Relaxed surfaces of FeWO4Cl (P4/nmm)

Miller indices refer to the conventional cell with roughly a = 6.8 Å, c = 5.6 Å. A slab's termination, or an adsorbate's site, needn't be the most stable one. Unless it was free, the lattice is the bulk crystal's, which may come from another functional.

A (001) slab (12 Cl, 12 Fe, 48 O and 12 W atoms), relaxed in r2SCAN+rVV10+U:
84
Lattice="9.5203 0 0 0 9.5187 0 0 0 32.0686" pbc="T T F"
Cl 7.14 0 7.135
Cl 2.38 4.759 7.135
Fe 7.14 0 9.289
Fe 2.38 4.759 9.289
O 5.771 1.369 9.773
O 8.51 1.369 9.773
O 1.011 3.39 9.773
O 3.749 3.39 9.773
O 1.011 6.128 9.773
O 3.749 6.128 9.773
O 5.771 8.149 9.773
O 8.51 8.149 9.773
W 0 2.38 10.813
W 4.76 2.38 10.813
W 0 7.139 10.813
W 4.76 7.139 10.813
O 1.04 1.34 11.819
O 3.72 1.34 11.819
O 5.8 3.419 11.819
O 8.48 3.419 11.819
O 5.8 6.099 11.819
O 8.48 6.099 11.819
O 1.04 8.179 11.819
O 3.72 8.179 11.819
Fe 2.38 0 12.29
Fe 7.14 4.759 12.29
Cl 7.14 0 12.385
Cl 2.38 4.759 12.385
Cl 2.38 0 14.521
Cl 7.14 4.759 14.521
Fe 7.14 0 14.622
Fe 2.38 4.759 14.622
O 5.776 1.364 14.991
O 8.504 1.364 14.991
O 1.016 3.395 14.991
O 3.744 3.395 14.991
O 1.016 6.124 14.991
O 3.744 6.124 14.991
O 5.776 8.154 14.991
O 8.504 8.154 14.991
W 0 2.38 16.034
W 4.76 2.38 16.034
W 0 7.139 16.034
W 4.76 7.139 16.034
O 1.016 1.364 17.078
O 3.744 1.364 17.078
O 5.776 3.395 17.078
O 8.504 3.395 17.078
O 5.776 6.124 17.078
O 8.504 6.124 17.078
O 1.016 8.154 17.078
O 3.744 8.154 17.078
Fe 2.38 0 17.446
Fe 7.14 4.759 17.446
Cl 7.14 0 17.548
Cl 2.38 4.759 17.548
Cl 2.38 0 19.684
Cl 7.14 4.759 19.684
Fe 7.14 0 19.778
Fe 2.38 4.759 19.778
O 5.8 1.34 20.249
O 8.48 1.34 20.249
O 1.04 3.419 20.249
O 3.72 3.419 20.249
O 1.04 6.099 20.249
O 3.72 6.099 20.249
O 5.8 8.179 20.249
O 8.48 8.179 20.249
W 0 2.38 21.255
W 4.76 2.38 21.255
W 0 7.139 21.255
W 4.76 7.139 21.255
O 1.011 1.369 22.295
O 3.749 1.369 22.295
O 5.771 3.39 22.295
O 8.51 3.39 22.295
O 5.771 6.129 22.295
O 8.51 6.129 22.295
O 1.011 8.15 22.295
O 3.749 8.15 22.295
Fe 2.38 0 22.78
Fe 7.14 4.759 22.78
Cl 2.38 0 24.934
Cl 7.14 4.759 24.934

A (102) slab (20 Cl, 20 Fe, 80 O and 20 W atoms), relaxed in r2SCAN+rVV10+U:
140
Lattice="13.4626 0 0 -6.7335 14.3799 0 0 0 29.7803" pbc="T T F"
Cl -1.686 9.124 7.194
Cl 5.045 9.124 7.194
O -1.685 4.12 7.745
O 5.047 4.12 7.745
O -1.677 6.47 9.188
O 5.054 6.47 9.188
Fe -1.685 8.443 9.239
Fe 5.046 8.443 9.239
W -1.683 4.702 9.336
W 5.049 4.702 9.336
Cl 5.045 1.376 9.613
Cl 11.777 1.376 9.613
O -3.63 8.325 9.658
O 0.259 8.346 9.665
O 3.101 8.325 9.659
O 6.991 8.346 9.665
O -0.052 4.262 10.096
O 3.416 4.272 10.096
O 6.679 4.262 10.096
O 10.147 4.272 10.096
O -1.696 10.134 10.342
O 5.036 10.134 10.341
W 1.68 8.013 10.651
W 8.412 8.013 10.651
Fe 1.681 4.463 10.781
Fe 8.412 4.463 10.782
O 1.672 6.303 11.185
O 8.404 6.303 11.185
O -1.688 12.845 11.281
O 5.044 12.845 11.28
Fe 5.049 0.428 11.587
Fe 11.78 0.428 11.587
W -1.685 11.144 11.792
W 5.046 11.144 11.792
O 0.244 0.251 12.009
O 3.123 0.256 12.014
O 6.975 0.251 12.009
O 9.854 0.256 12.014
Cl -1.683 7.494 12.15
Cl 5.048 7.494 12.15
O 1.691 9.077 12.07
O 8.423 9.077 12.07
O -0.214 10.812 12.738
O 6.517 10.811 12.738
O 5.053 1.991 12.797
O 11.784 1.991 12.797
Cl 1.684 3.425 12.755
Cl 8.415 3.425 12.756
O -3.145 10.815 12.756
O 3.586 10.815 12.755
W -5.051 14.288 12.985
W 1.68 14.288 12.985
Fe 1.684 10.638 13.22
Fe 8.415 10.638 13.22
O -5.049 12.564 13.405
O 1.682 12.564 13.406
O -1.691 4.676 13.819
O 5.041 4.676 13.819
Fe -1.684 6.599 14.191
Fe 5.048 6.599 14.191
W 5.047 2.958 14.278
W 11.778 2.958 14.278
O 1.677 0.835 14.499
O 8.409 0.835 14.499
O 0.245 6.449 14.523
O 6.976 6.449 14.523
O 3.117 6.459 14.524
O 9.849 6.459 14.524
Cl -1.679 13.605 14.492
Cl 5.052 13.605 14.492
O -0.247 2.603 15.257
O 3.612 2.592 15.256
O 6.484 2.603 15.257
O 10.343 2.592 15.256
O -1.68 8.216 15.281
O 5.052 8.216 15.281
Cl 1.675 9.827 15.288
Cl 8.406 9.827 15.288
W 1.682 6.093 15.502
W 8.413 6.093 15.502
Fe 1.681 2.453 15.589
Fe 8.413 2.453 15.589
O 1.688 4.375 15.961
O 8.42 4.375 15.962
O -1.686 10.867 16.375
O 5.045 10.867 16.375
Fe -1.688 12.793 16.561
Fe 5.043 12.793 16.561
W -1.684 9.143 16.795
W 5.047 9.143 16.795
Cl -1.686 5.626 17.025
Cl 5.045 5.626 17.025
O 1.676 7.06 16.984
O 8.408 7.06 16.984
O -3.591 12.616 17.025
O 0.21 12.62 17.042
O 3.14 12.616 17.025
O 6.941 12.62 17.042
Cl 1.681 1.557 17.631
Cl 8.412 1.557 17.631
O -1.696 14.355 17.71
O 5.035 14.355 17.71
O -3.125 8.796 17.766
O -0.246 8.801 17.771
O 3.606 8.796 17.766
O 6.486 8.801 17.771
W -5.051 12.287 17.988
W 1.68 12.287 17.988
Fe 1.681 8.624 18.194
Fe 8.412 8.624 18.194
O 1.683 10.586 18.5
O 8.414 10.586 18.5
O 5.057 2.749 18.595
O 11.788 2.748 18.595
Fe -1.683 4.588 18.999
Fe 5.048 4.588 18.999
W 5.049 1.039 19.129
W 11.78 1.038 19.129
O -5.04 13.298 19.439
O 1.691 13.298 19.439
O 0.05 4.789 19.684
O 3.313 4.78 19.684
O 6.781 4.789 19.685
O 10.044 4.78 19.684
O -0.262 0.705 20.116
O 3.628 0.726 20.122
O 6.47 0.705 20.116
O 10.359 0.726 20.122
Cl 1.684 7.675 20.167
Cl 8.415 7.675 20.167
W 1.68 4.349 20.444
W 8.412 4.349 20.444
Fe 1.683 0.608 20.542
Fe 8.414 0.608 20.542
O 1.675 2.581 20.592
O 8.406 2.582 20.592
O 1.682 4.931 22.035
O 8.414 4.931 22.035
Cl -5.05 14.307 22.586
Cl 1.681 14.307 22.586
